Relaxed structures from a DFT study of Ni substituting for Si at the asymmetric 104° grain boundary (2 -3 5)/(-1 0 -1) in MnP-type NiSi

They can include metastable forms and reference structures, such as a clean host or a free molecule. Learned potentials proposed many of the starting structures, and made any amorphous part.

A form of the boundary (Ni176Si144), relaxed in r2SCAN:
320
Lattice="8.2657 0 -0.0036 -1.4951 15.2944 -0.0092 -3.8087 6.8352 29.4818" pbc="T T T"
Si 4.122 1.313 0.04
Si 3.716 9.459 0.096
Ni 6.833 11.541 0.097
Ni 2.774 11.602 0.109
Ni 4.786 13.298 0.408
Ni 0.63 13.158 0.519
Si 0.669 10.798 0.64
Si -0.301 15.292 0.562
Si 0.919 8.206 0.769
Ni 5.112 5.773 1.023
Si 1.963 3.701 1.098
Ni 1.007 5.836 1.1
Si 6.146 9.525 1.177
Ni 7.108 7.431 1.29
Ni 3.029 7.494 1.403
Si 7.409 2.386 1.575
Si 7.214 5.038 1.63
Si -1.451 13.184 1.634
Ni 1.761 15.325 1.709
Ni 5.95 15.323 1.75
Ni 5.328 1.649 2.092
Si 4.379 3.76 2.129
Si 4.002 11.952 2.11
Ni 1.235 1.642 2.22
Si 3.87 14.575 2.236
Ni 4.122 9.622 2.308
Si 5.157 7.452 2.534
Ni -0.129 9.563 2.462
Ni 1.876 11.302 2.524
Ni 6.068 11.185 2.75
Si 0.927 13.365 2.827
Si 2.218 6.156 3.099
Si 2.005 9.091 3.055
Ni 6.441 3.644 3.322
Si 3.341 1.699 3.358
Ni 2.32 3.794 3.351
Ni 0.18 5.377 3.552
Ni 4.399 5.406 3.61
Si -0.775 7.534 3.598
Ni -1.131 13.298 3.843
Ni 3.037 13.202 3.856
Si -1.193 15.643 3.93
Si 0.288 2.985 3.979
Ni 3.505 7.804 4.012
Si -0.263 11.219 4.131
Ni 5.042 14.828 4.214
Ni 0.946 15.138 4.19
Si 5.692 1.653 4.415
Si 5.013 9.854 4.41
Si 5.169 12.547 4.478
Ni 1.179 7.667 4.623
Si 6.483 5.307 4.807
Si 2.146 11.324 4.755
Ni 5.63 7.386 4.874
Si 3.787 3.707 5.134
Ni -1.031 9.274 5.111
Ni 2.294 5.459 5.365
Ni 0.934 13.157 5.437
Ni 3.692 1.538 5.669
Ni -0.508 1.617 5.714
Ni 1.727 2.879 5.824
Ni 2.625 9.381 5.753
Ni 0.031 4.492 5.864
Ni 5.938 3.329 5.98
Ni 3.989 11.464 6.032
Ni -0.565 6.816 6.085
Si 3.178 13.706 6.073
Ni -1.355 14.239 6.131
Ni 4.725 5.502 6.169
Ni -1.718 11.692 6.19
Si 3.408 7.318 6.273
Ni 0.554 10.852 6.281
Si 0.109 15.952 6.305
Ni 4.174 15.724 6.364
Ni 5.014 9.165 6.455
Si 0.704 8.65 6.665
Si 1.259 6.076 7.324
Ni 1.721 14.769 7.334
Ni 3.706 3.517 7.39
Si 5.906 7.109 7.396
Si 0.228 3.034 7.513
Si 0.163 12.78 7.512
Si -1.352 9.7 7.573
Si 5.022 12.664 7.652
Si 5.893 15.475 7.697
Si 3.3 10.126 7.818
Si 2.881 16.65 8.034
Ni 2.544 12.276 8.091
Si 5.495 4.531 8.193
Ni 3.491 5.889 8.196
Ni 2.281 8.091 8.208
Ni 2.143 1.955 8.288
Ni 6.511 2.29 8.324
Ni -0.592 5.134 8.272
Ni -0.291 7.656 8.451
Ni 3.919 14.498 8.453
Ni -0.393 14.818 8.491
Ni 0.964 10.305 8.724
Ni -1.49 11.651 8.727
Ni 4.925 8.61 8.752
Si 2.484 4.055 9.531
Ni 4.48 3.034 9.739
Ni 1.545 6.163 9.731
Ni 5.802 6.343 9.686
Ni 0.332 3.233 9.794
Ni 0.561 12.648 9.786
Ni 1.798 15.531 9.846
Ni -1.102 9.444 9.891
Ni 4.631 12.626 9.94
Si 3.648 7.229 10.03
Ni -2.438 15.539 9.951
Ni 3.077 9.519 10.052
Si 5.19 10.455 10.114
Si -1.501 13.487 10.114
Si -0.317 16.398 10.122
Si 1.001 8.478 10.346
Si 2.511 11.689 10.449
Si -0.477 5.418 10.512
Si 5.039 17.638 10.59
Si 3.758 14.645 10.692
Si 5.401 4.625 11.219
Si -1.468 7.731 11.241
Si -0.008 10.901 11.193
Si 1.409 13.922 11.417
Si 2.684 16.872 11.425
Si 2.563 5.852 11.843
Si 1.281 2.9 11.906
Ni 4.697 6.771 12.037
Si 4.035 9.006 12.048
Ni 3.397 3.732 12.061
Ni -0.801 3.78 12.12
Ni 0.554 6.854 12.078
Ni -2.104 9.918 12.146
Ni 1.934 9.953 12.147
Si 5.488 12.12 12.067
Si -1.479 15.146 12.081
Ni -0.651 13.001 12.205
Ni 0.63 16.048 12.21
Ni 3.402 12.987 12.255
Ni 4.724 16.054 12.261
Ni 1.372 4.635 13.49
Ni 5.463 4.672 13.535
Ni -1.464 7.736 13.511
Ni 2.708 7.688 13.477
Ni -0.035 10.839 13.543
Ni 4.14 10.813 13.561
Ni -2.732 13.901 13.64
Ni -1.405 16.952 13.599
Si -0.685 5.578 13.671
Si 0.663 8.651 13.656
Ni 1.354 13.898 13.678
Ni 2.677 16.932 13.672
Si 2.08 11.706 13.768
Si 3.466 14.77 13.841
Si 4.795 17.833 13.802
Si 3.413 3.769 14.326
Si 4.738 6.803 14.298
Si -2.11 9.893 14.373
Si -0.708 12.98 14.46
Si 0.62 16.05 14.457
Si 2.329 6.061 15.027
Si 3.657 9.13 15.024
Si 5.059 12.218 15.112
Si -1.789 15.308 15.186
Si -0.464 18.341 15.159
Si -0.517 7.341 15.644
Si -1.845 4.278 15.682
Si 0.87 10.404 15.716
Ni 0.272 5.179 15.812
Ni 1.596 8.213 15.806
Ni 5.681 8.209 15.845
Si 2.286 13.46 15.828
Si 3.634 16.533 15.814
Ni 4.354 5.159 15.886
Ni -1.191 11.297 15.924
Ni 2.984 11.272 15.941
Ni -2.514 17.439 15.949
Ni 0.241 14.423 16.007
Ni 4.413 14.375 15.974
Ni 1.577 17.476 15.994
Ni -1.775 6.057 17.223
Ni -0.453 9.124 17.229
Ni 2.319 6.063 17.274
Ni 3.6 9.109 17.279
Ni 1.015 12.157 17.338
Ni 5.053 12.192 17.338
Si 4.428 6.965 17.403
Si -2.539 9.991 17.417
Si -1.086 13.104 17.436
Ni -1.748 15.34 17.447
Ni 2.395 15.257 17.406
Ni 3.751 18.331 17.365
Ni -0.448 18.379 17.424
Si 0.386 16.259 17.642
Si 1.668 19.21 17.579
Si 0.265 5.239 18.06
Si 1.541 8.188 18.067
Si 4.418 14.38 18.244
Si 2.957 11.21 18.292
Si -2.452 17.485 18.266
Si -0.809 7.465 18.793
Si -2.09 4.473 18.895
Si 0.438 10.422 19.036
Si 3.426 16.693 18.972
Si 1.948 13.632 19.139
Si 3.266 5.712 19.363
Si 4.45 8.624 19.37
Si -2.241 11.656 19.371
Ni -0.128 12.591 19.432
Ni 5.387 6.572 19.533
Ni -1.682 9.485 19.544
Si -0.699 14.882 19.455
Ni 1.151 6.58 19.639
Ni 4.051 12.667 19.594
Ni 2.388 9.462 19.698
Ni 2.617 18.877 19.691
Ni -1.531 19.076 19.746
Ni -2.853 15.767 19.799
Ni 1.405 15.948 19.753
Si 0.466 18.055 19.953
Ni -1.976 13.501 20.733
Ni 4.439 10.46 20.758
Ni 1.985 11.806 20.76
Ni 3.342 7.293 20.993
Ni -0.97 7.612 21.031
Ni 3.24 14.455 21.033
Ni 3.541 16.976 21.212
Ni -3.562 19.821 21.161
Ni 0.806 20.156 21.196
Ni 0.668 14.019 21.276
Ni -0.542 16.221 21.289
Si -2.546 17.58 21.292
Ni 0.406 9.835 21.394
Si 0.068 5.46 21.451
Si -0.351 11.984 21.666
Si -2.944 6.636 21.788
Si -2.073 9.446 21.832
Si 4.301 12.411 21.912
Si 2.786 9.331 21.972
Si 2.721 19.077 21.971
Si -2.957 15.002 22.089
Ni -0.757 18.593 22.095
Ni 1.228 7.342 22.15
Si 1.69 16.035 22.161
Si 2.245 13.461 22.819
Ni -2.065 12.946 23.03
Ni -1.225 6.387 23.121
Si 2.84 6.159 23.179
Ni 2.395 11.259 23.203
Si -0.458 14.792 23.212
Ni 4.667 10.419 23.295
Ni -1.776 16.609 23.316
Ni 4.304 7.871 23.354
Si -0.228 8.404 23.412
Ni 3.514 15.294 23.399
Ni -1.039 10.647 23.452
Ni -2.989 18.782 23.504
Ni 2.918 17.619 23.62
Ni 0.325 12.73 23.732
Ni 1.222 19.232 23.66
Ni 3.457 20.493 23.771
Ni -0.743 20.572 23.816
Ni 2.015 8.953 24.047
Ni 0.655 16.651 24.119
Ni 3.98 12.836 24.374
Si -0.838 18.403 24.351
Ni -2.681 14.725 24.611
Si 0.803 10.786 24.73
Si -3.534 16.804 24.677
Ni 1.77 14.443 24.861
Si -2.22 9.564 25.006
Si -2.064 12.256 25.075
Si -2.743 20.458 25.069
Ni 2.003 6.973 25.294
Ni -2.093 7.282 25.271
Si 3.212 10.892 25.354
Ni -0.556 14.307 25.472
Si 2.661 19.125 25.505
Si 4.142 6.468 25.554
Ni 4.08 8.813 25.641
Ni -0.088 8.909 25.628
Si 3.724 14.577 25.886
Ni -1.45 16.705 25.875
Ni 2.769 16.734 25.933
Ni 0.629 18.316 26.133
Si -0.392 20.412 26.127
Ni -3.492 18.467 26.163
Si 0.944 13.019 26.429
Si 0.731 15.955 26.385
Si 2.022 8.746 26.657
Ni -3.119 10.925 26.735
Ni 1.073 10.809 26.961
Ni 3.078 12.548 27.022
Si -2.208 14.658 26.95
Si -0.92 7.536 27.249
Ni -1.172 12.488 27.176
Ni 1.714 20.469 27.264
Si -1.053 10.159 27.374
Si -1.43 18.351 27.356
Ni -2.379 20.462 27.392
Ni -3.001 6.787 27.735
Ni 1.188 6.785 27.775
Si 4.4 8.927 27.85
Si -4.265 17.073 27.854
Si -4.46 19.724 27.91
Ni -0.08 14.616 28.081
Ni -4.159 14.68 28.195
Si -3.196 12.585 28.307
Ni 1.942 16.275 28.385
Si 0.986 18.41 28.387
Ni -2.163 16.337 28.461
Si 2.03 13.905 28.715
Si 2.281 11.312 28.844
Si 3.25 6.819 28.922
Ni 2.319 8.953 28.965
Ni -1.837 8.813 29.077
Ni 0.175 10.509 29.376
Ni -3.884 10.57 29.387
Si -0.767 12.651 29.388
Si -1.173 20.798 29.445

A form of the boundary (Ni176Si144), relaxed in r2SCAN:
320
Lattice="8.2657 0 -0.0019 -1.4951 15.2944 -0.0065 -3.3843 7.0898 29.4895" pbc="T T T"
Si 4.148 1.333 0.057
Ni 6.85 11.539 0.136
Si 3.728 9.485 0.19
Ni 2.772 11.589 0.157
Ni 0.581 13.213 0.431
Ni 4.768 13.281 0.42
Si -0.312 15.332 0.566
Si 0.882 8.2 0.736
Si 0.708 10.85 0.707
Ni 1.027 5.828 1.013
Ni 5.091 5.789 0.974
Si 1.945 3.704 1.068
Ni 7.109 7.434 1.308
Ni 3.009 7.494 1.319
Si 6.118 9.537 1.261
Si 7.412 2.425 1.616
Si 7.203 5.069 1.551
Si 6.8 13.203 1.642
Ni 5.928 15.342 1.727
Ni 1.76 15.362 1.678
Si 4.369 3.806 2.131
Si 3.999 11.918 2.15
Ni 5.331 1.632 2.156
Ni 1.236 1.656 2.217
Si 3.84 14.559 2.176
Ni -0.108 9.573 2.433
Si 5.08 7.496 2.486
Ni 4.059 9.589 2.458
Ni 1.895 11.157 2.732
Si 0.938 13.304 2.715
Ni 6.085 11.214 2.806
Si 1.99 8.78 3.043
Si 2.28 6.189 3.1
Ni 6.442 3.731 3.286
Ni 2.252 3.846 3.271
Si 3.308 1.782 3.401
Ni 0.17 5.455 3.439
Ni 4.417 5.56 3.52
Si -0.733 7.63 3.634
Ni 3.002 13.169 3.782
Ni -1.096 13.401 3.854
Si -1.242 15.711 3.864
Si 0.254 3.084 4.007
Si -0.154 11.297 3.995
Ni 0.903 15.157 4.028
Ni 4.967 14.895 4.146
Si 5.792 1.771 4.5
Si 5.11 9.91 4.499
Si 5.181 12.609 4.548
Ni 4.278 3.449 4.625
Si 6.54 5.494 4.704
Ni 1.304 7.446 4.749
Ni 5.436 7.543 4.699
Ni -1.077 9.397 5.012
Ni 3.035 9.252 5.054
Si 2.11 11.303 5.069
Ni 2.48 5.287 5.349
Si 2.847 14.774 5.257
Ni 1.014 13.288 5.452
Ni -0.413 1.529 5.715
Ni 3.54 1.484 5.84
Ni 1.605 2.89 5.823
Ni 0.154 4.887 5.833
Ni 6.32 3.464 6.036
Si 3.465 7.215 6.014
Ni 4.869 5.464 6.117
Ni -0.734 7.208 6.111
Ni 0.025 11.183 6.236
Ni 3.486 12.729 6.21
Ni 5.663 11.285 6.317
Si 0.074 15.682 6.28
Si 1.011 9.11 6.366
Ni -1.238 13.53 6.468
Ni 4.273 15.93 6.463
Ni 4.984 8.914 6.64
Si 3.544 3.696 6.759
Si 1.328 6.542 7.088
Si 3.411 10.404 7.289
Ni 2.014 14.706 7.349
Si -0.007 3.225 7.384
Si -1.259 9.758 7.536
Si 5.879 6.928 7.58
Si 0.9 12.724 7.642
Si -2.162 15.325 7.608
Si 5.153 12.907 7.779
Ni 1.739 4.485 7.867
Ni 2.724 8.228 7.998
Si 5.85 4.389 8.111
Si 2.991 16.703 8.134
Ni 2.387 2.056 8.174
Ni -0.479 5.572 8.228
Ni 0.109 8.063 8.316
Ni 6.626 2.111 8.372
Ni 3.891 5.524 8.365
Ni 1.23 10.407 8.353
Ni -1.17 11.917 8.456
Ni 2.956 12.244 8.532
Ni -0.17 14.717 8.483
Ni 4.099 14.699 8.6
Ni 5.601 8.619 9.041
Ni 1.786 6.411 9.647
Ni 4.671 3.224 9.734
Ni 0.49 3.254 9.721
Ni 5.955 6.257 9.767
Ni 3.413 9.786 9.816
Si 2.624 4.201 9.903
Si 3.896 7.363 9.863
Ni -0.696 9.768 9.88
Ni 0.778 12.678 9.928
Ni 1.958 15.608 9.893
Si 5.554 10.687 10.033
Ni 4.862 12.786 10.045
Ni -2.208 15.59 9.952
Si -0.12 16.454 10.049
Si 1.352 8.723 10.207
Si -1.28 13.527 10.172
Si -0.226 5.509 10.471
Si 5.243 17.716 10.6
Si 2.751 11.789 10.727
Si 3.954 14.787 10.787
Si -1.296 7.919 11.052
Si 5.631 4.672 11.299
Si 0.278 11.025 11.373
Si 2.874 17.016 11.437
Si 1.629 14.031 11.492
Si 2.76 6.037 11.796
Si 1.453 2.967 11.896
Si 4.298 9.157 11.887
Ni 4.901 6.925 11.959
Ni 0.748 7.058 11.953
Ni -0.581 3.877 12.127
Ni 3.567 3.856 12.069
Ni 2.224 10.016 12.147
Ni -1.85 10.076 12.128
Si 5.729 12.267 12.122
Si -1.28 15.268 12.079
Ni 0.83 16.151 12.221
Ni -0.408 13.14 12.286
Ni 4.922 16.179 12.305
Ni 3.643 13.158 12.365
Ni 2.928 7.823 13.399
Ni -1.254 7.866 13.399
Ni 1.583 4.759 13.477
Ni 5.668 4.788 13.547
Ni 4.367 10.936 13.538
Si -0.461 5.719 13.593
Si 0.868 8.77 13.615
Ni 0.181 10.969 13.614
Ni -1.2 17.047 13.626
Ni 1.584 14.043 13.748
Ni -2.505 14.056 13.697
Ni 2.883 17.056 13.709
Si 2.297 11.831 13.771
Si 5.002 17.95 13.825
Si 3.701 14.922 13.952
Si 4.95 6.938 14.225
Si 3.618 3.902 14.343
Si -1.895 10.023 14.365
Si -0.487 13.129 14.528
Si 0.832 16.167 14.496
Si 2.548 6.204 14.996
Si 3.867 9.242 14.964
Si 5.275 12.348 15.127
Si -0.238 18.469 15.149
Si -1.57 15.433 15.267
Si -0.321 7.449 15.54
Si -1.622 4.421 15.667
Ni 1.795 8.328 15.744
Si 1.082 10.54 15.721
Ni 0.496 5.315 15.783
Ni 5.885 8.315 15.795
Ni 4.58 5.324 15.866
Ni 3.199 11.402 15.878
Si 2.511 13.601 15.877
Si 3.841 16.652 15.899
Ni -2.288 17.583 15.945
Ni -0.988 11.435 15.954
Ni 1.796 17.612 16.015
Ni 0.452 14.548 16.093
Ni 4.634 14.505 16.093
Ni -0.263 9.213 17.127
Ni -1.543 6.192 17.187
Ni 3.788 9.231 17.206
Ni 2.549 6.22 17.271
Ni 1.155 12.355 17.345
Si 4.659 7.103 17.413
Si -2.35 10.104 17.37
Ni 5.229 12.295 17.364
Ni -0.187 18.515 17.423
Ni 3.96 18.494 17.365
Ni 2.631 15.313 17.539
Ni -1.521 15.446 17.533
Si -0.919 13.214 17.605
Si 1.926 19.404 17.596
Si 0.62 16.334 17.696
Si 1.751 8.34 18
Si 0.506 5.355 18.055
Si 3.102 11.346 18.119
Si -2.252 17.699 18.193
Si 4.676 14.452 18.44
Si -0.575 7.584 18.705
Si 0.629 10.582 18.765
Si -1.863 4.655 18.892
Si 3.606 16.862 19.021
Si 4.66 8.844 19.32
Si 2.028 13.648 19.285
Si 3.5 5.917 19.443
Ni -1.482 9.585 19.447
Ni 5.588 6.781 19.54
Si -2.174 11.684 19.458
Ni 1.421 6.763 19.599
Ni 2.602 9.693 19.564
Ni 4.076 12.603 19.612
Si -0.516 15.008 19.629
Si 0.755 18.17 19.589
Ni -0.033 12.585 19.676
Ni -2.575 16.114 19.725
Ni 1.594 15.96 19.845
Ni -1.291 19.147 19.758
Ni 2.89 19.117 19.771
Ni -2.221 13.752 20.451
Ni -0.719 7.672 20.892
Ni 3.549 7.654 21.009
Ni 0.424 10.127 20.96
Ni 4.549 10.454 21.036
Ni 2.149 11.964 21.139
Ni -0.511 16.847 21.127
Ni -3.246 20.26 21.12
Ni 3.271 14.308 21.176
Ni 3.859 16.799 21.264
Ni 0.993 20.315 21.318
Si 0.389 5.668 21.358
Si -2.47 17.982 21.381
Ni 0.655 14.143 21.494
Ni 1.641 17.886 21.625
Si -1.773 9.464 21.713
Si 5.541 7.046 21.884
Si 2.48 9.647 21.85
Si -2.5 15.443 21.912
Si 4.639 12.613 21.956
Ni 1.366 7.665 22.142
Si 3.386 19.146 22.108
Si -0.031 11.967 22.203
Si 2.052 15.829 22.404
Si -0.164 18.675 22.733
Ni -1.604 13.457 22.851
Ni -0.894 6.441 23.029
Ni 4.618 8.841 23.024
Si 2.368 13.261 23.126
Si 3.305 6.689 23.212
Ni -2.283 11.086 23.174
Ni -0.107 9.642 23.282
Ni 3.355 11.188 23.256
Ni 4.114 15.163 23.381
Ni -1.489 16.907 23.375
Si -0.086 15.156 23.478
Ni -2.941 18.907 23.456
Ni 3.226 17.484 23.659
Ni 1.775 19.481 23.669
Ni -0.16 20.887 23.652
Ni 3.793 20.842 23.777
Ni 2.366 9.083 24.04
Ni 0.9 17.084 24.143
Si 0.533 7.597 24.235
Si 1.27 11.068 24.423
Ni 0.345 13.119 24.438
Ni 4.456 12.974 24.48
Ni 2.076 14.925 24.743
Ni -2.057 14.828 24.793
Si -3.16 16.877 24.788
Si -1.801 9.762 24.944
Ni -0.899 18.922 24.867
Si -1.73 12.461 24.993
Si -2.413 20.6 24.992
Ni -1.588 7.476 25.345
Ni 2.477 7.214 25.464
Si 3.533 11.074 25.497
Si 3.126 19.287 25.485
Si 4.622 6.66 25.628
Ni 4.475 8.97 25.638
Ni 0.378 9.202 25.71
Si 4.113 14.741 25.858
Ni -1.037 16.811 25.972
Ni 3.209 16.916 26.053
Si 0.071 20.589 26.091
Ni 1.128 18.525 26.221
Ni -3.062 18.64 26.206
Si 1.389 13.591 26.449
Si 1.1 16.182 26.392
Ni -2.705 11.157 26.686
Si 2.442 9.067 26.777
Ni 1.484 11.214 26.759
Ni -0.68 12.782 27.034
Si -1.7 14.875 27.006
Ni 3.487 12.798 27.059
Si -0.461 7.812 27.316
Si -0.619 10.453 27.342
Ni -1.951 20.739 27.336
Ni 2.143 20.715 27.275
Si -0.989 18.565 27.361
Ni -2.548 7.029 27.765
Ni 1.619 7.009 27.814
Si -3.42 9.168 27.85
Si -3.823 17.302 27.941
Si -4.032 19.946 27.876
Si -2.739 12.834 28.231
Ni -3.73 14.937 28.184
Ni 0.37 14.877 28.172
Si 1.435 18.667 28.424
Ni 2.352 16.543 28.479
Ni -1.711 16.582 28.518
Si 2.672 11.521 28.785
Si 2.497 14.171 28.756
Si 3.692 7.039 28.926
Ni -1.389 9.09 29.072
Ni 2.798 9.158 29.061
Ni 0.608 10.782 29.335
Si -0.348 12.886 29.302
Ni -3.47 10.832 29.356
Si -0.769 21.038 29.435
